Relaxed point defects in Zr24IrO47 (P1)

Each is one defect in a periodic cell, named by the atoms that it adds and removes. Nearby atoms may have rearranged, and its site needn't be the most stable one. Unless it was free, the lattice is the bulk crystal's, which may come from another functional.

One O vacancy (Ir2O93Zr48), relaxed in r2SCAN:
143
Lattice="-0.025 -10.4865 -0.0025 10.3571 -15.7248 0.0247 -2.7875 -15.7191 15.7255" pbc="T T T"
O 2.623 -9.1 0.021
O 8.052 -19.488 0.069
O 2.712 -14.283 0.107
O 8.078 -14.25 0.051
O 9.806 -21.762 0.835
O 9.828 -16.558 0.828
Zr 6.592 -20.744 1.045
Zr 6.56 -15.423 1.05
Zr 1.14 -10.283 1.109
Zr 1.259 -5.037 1.099
Zr 8.675 -23.317 1.523
Zr 8.678 -18.085 1.552
Ir 4.426 -16.299 1.648
Zr 3.364 -12.879 1.58
Zr 3.206 -7.876 1.589
O 5.247 -13.705 1.699
O -0.015 -8.703 1.799
O 0.012 -3.491 1.825
Ir 4.552 -10.257 2.211
O 7.135 -22.224 2.517
O 7.154 -16.971 2.552
O 1.748 -11.768 2.573
O 1.717 -6.521 2.6
O 7.503 -24.892 2.74
O 7.45 -19.602 2.691
O 2.31 -14.402 2.758
O 2.108 -9.237 2.865
O 9.365 -27.927 3.504
O 9.328 -22.684 3.511
O 4.137 -12.184 3.468
O 4.046 -17.587 3.601
Zr 5.9 -23.762 3.687
Zr 5.901 -18.459 3.721
Zr 0.688 -13.323 3.746
Zr 0.657 -8.024 3.811
Zr 8.138 -26.394 4.173
Zr 8.123 -21.145 4.16
Zr 2.935 -15.927 4.18
Zr 2.813 -10.683 4.267
O 4.645 -20.074 4.36
O -0.528 -14.838 4.443
O 4.691 -14.8 4.414
O -0.505 -9.596 4.472
O 6.516 -22.264 5.113
O 6.526 -17.023 5.132
O 1.336 -17.046 5.21
O 1.313 -11.835 5.215
O 6.972 -19.558 5.331
O 6.998 -24.81 5.358
O 1.783 -19.603 5.449
O 1.814 -14.363 5.387
O 8.816 -27.03 6.126
O 3.649 -21.797 6.105
O 8.834 -21.782 6.101
O 3.676 -16.526 6.113
Zr 5.394 -25.926 6.347
Zr 5.402 -20.713 6.334
Zr 0.211 -15.467 6.372
Zr 0.199 -10.22 6.413
Zr 7.639 -28.574 6.796
Zr 7.651 -23.323 6.786
Zr 2.473 -18.07 6.814
Zr 2.469 -12.86 6.824
O 4.221 -19.168 7.035
O 4.202 -24.403 7.062
O -0.972 -13.923 7.053
O -0.962 -8.67 7.065
O 6.064 -22.186 7.746
O 6.062 -27.432 7.755
O 0.875 -16.942 7.802
O 0.888 -11.704 7.804
O 6.526 -30.139 7.966
O 6.536 -24.884 7.985
O 1.334 -19.638 8.032
O 1.358 -14.4 8.008
O 8.36 -33.165 8.719
O 8.375 -27.929 8.728
O 3.197 -22.675 8.725
O 3.218 -17.431 8.721
Zr 4.945 -28.999 8.963
Zr 4.951 -23.754 8.981
Zr -0.243 -18.509 9.003
Zr -0.231 -13.273 8.993
Zr 7.193 -31.618 9.403
Zr 7.208 -26.37 9.41
Zr 2.01 -21.13 9.427
Zr 2.025 -15.892 9.434
O 3.747 -25.29 9.676
O -1.422 -20.062 9.662
O 3.763 -20.044 9.67
O -1.41 -14.825 9.654
O 5.609 -27.499 10.37
O 0.424 -22.262 10.4
O 5.625 -22.252 10.376
O 0.431 -17.019 10.414
O 6.075 -30.041 10.58
O 0.882 -24.801 10.622
O 6.088 -24.799 10.599
O 0.894 -19.552 10.644
O 7.928 -32.253 11.333
O 7.933 -27.002 11.339
O 2.725 -26.995 11.362
O 2.748 -21.752 11.354
Zr 4.474 -31.16 11.584
Zr 4.488 -25.921 11.597
Zr -0.683 -20.698 11.616
Zr -0.677 -15.454 11.603
Zr 6.748 -33.801 12.016
Zr 6.737 -28.55 11.997
Zr 1.553 -23.302 12.046
Zr 1.551 -18.06 12.073
O -1.863 -13.905 12.247
O 3.292 -29.59 12.28
O 3.316 -24.368 12.293
O -1.861 -19.149 12.276
O 5.155 -32.669 12.984
O 5.159 -27.416 12.98
O -0.037 -22.188 13.005
O -0.022 -16.913 13.038
O 5.627 -35.361 13.2
O 5.626 -30.125 13.173
O 0.467 -24.87 13.236
O 0.464 -19.619 13.256
O 7.434 -38.411 13.927
O 7.485 -33.163 13.945
O 2.301 -22.686 13.996
O 2.267 -27.897 14.07
Zr 4.052 -34.207 14.202
Zr 4.05 -28.973 14.194
Zr -1.174 -23.735 14.175
Zr -1.108 -18.498 14.212
Zr 6.332 -36.831 14.605
Zr 6.31 -31.599 14.588
Zr 1.132 -26.266 14.709
Zr 1.176 -21.115 14.724
O 2.943 -30.567 14.849
O -2.367 -25.319 14.862
O 2.941 -25.311 14.908
O -2.303 -20.061 14.876
O 4.731 -32.703 15.615
O 4.742 -27.487 15.594
O -0.552 -22.294 15.611
O -0.384 -27.501 15.679
